Na2PtI4Br2 (P-1)

Na2PtI4Br2 was modelled from Na2PtI6 (R-3; itself a constructed crystal) by replacing 33.3% of the I by Br in an ordered pattern.

r2SCAN+D3(BJ): meta-GGA DFT (our DFT code), gave the structure
HSE06+D3(BJ): hybrid DFT (our DFT code), relaxed for itself

Computing times, on virtual CPUs of a shared AMD EPYC server
Method | k-points | One run
r2SCAN+D3(BJ) (our DFT code) | 4×4×4 | 3.1 min on 1 CPU
DD-r2SCANH (VASP) | 2×2×2 | not given
HSE06+D3(BJ) (our DFT code) | 2×2×2 | 49 s on 1 CPU
One run is the wall time to compute the 9-atom cell from scratch, at fixed geometry with those k-points, plus any analysis of its bands, orbitals and charges, which differs between methods. One run of DD-r2SCANH (VASP) leaves out the run for its permittivity. Semilocal runs correct the energies, forces and stresses of HSE06+D3(BJ) (our DFT code) for a coarse k-mesh, and a single run's time leaves them out.

Spin-orbit coupling is left out of the properties listed below, though the crystal holds I and Pt. The formation energy's elemental references include the Br2 molecule and the I2 molecule. HSE06+D3(BJ) (our DFT code): In tests on layered crystals, this functional made a layer's own lattice about 1% too small, and put the layers about 3% too close. The HSE06+D3(BJ) k-mesh is coarse, which can put its gap about 0.05 eV off.

The crystal is triclinic (P-1). Its primitive cell in fractional coordinates:
a, b, c = 7.577, 7.545, 7.587 Å; α, β, γ = 57.97°, 58.38°, 58.53°
Na 0.708 0.6789 0.6813
Na 0.292 0.3211 0.3187
I 0.2253 0.6504 0.8638
I 0.7747 0.3496 0.1362
I 0.6422 0.8749 0.2271
I 0.3578 0.1251 0.7729
Br 0.8846 0.227 0.6659
Br 0.1154 0.773 0.3341
Pt 0 0 0

Band gap (eV): r2SCAN+D3(BJ) gives 1.25, HSE06+D3(BJ) gives 1.67
Formation energy (eV/atom): r2SCAN+D3(BJ) gives −1.060, HSE06+D3(BJ) gives −1.085
Volume per atom (Å³): r2SCAN+D3(BJ) gives 32.74, HSE06+D3(BJ) gives 30.72
Bulk modulus (GPa): HSE06+D3(BJ) gives 18

In r2SCAN+D3(BJ) the gap is indirect; the valence edge is mainly I p; the conduction edge is mainly I p and Pt d. The hybrid DD-r2SCANH in the program VASP disagrees on the band gap, giving 2.18 eV. SCAN+rVV10 in the program VASP has no result, as its relaxation didn't settle in 14 steps.

At 0 K, r2SCAN+D3(BJ) finds no imaginary vibration at the zone centre. Its r2SCAN+D3(BJ) energy of mixing from Na2PtI6 and Na2PtBr6 in the R-3 structure is +7 meV/atom.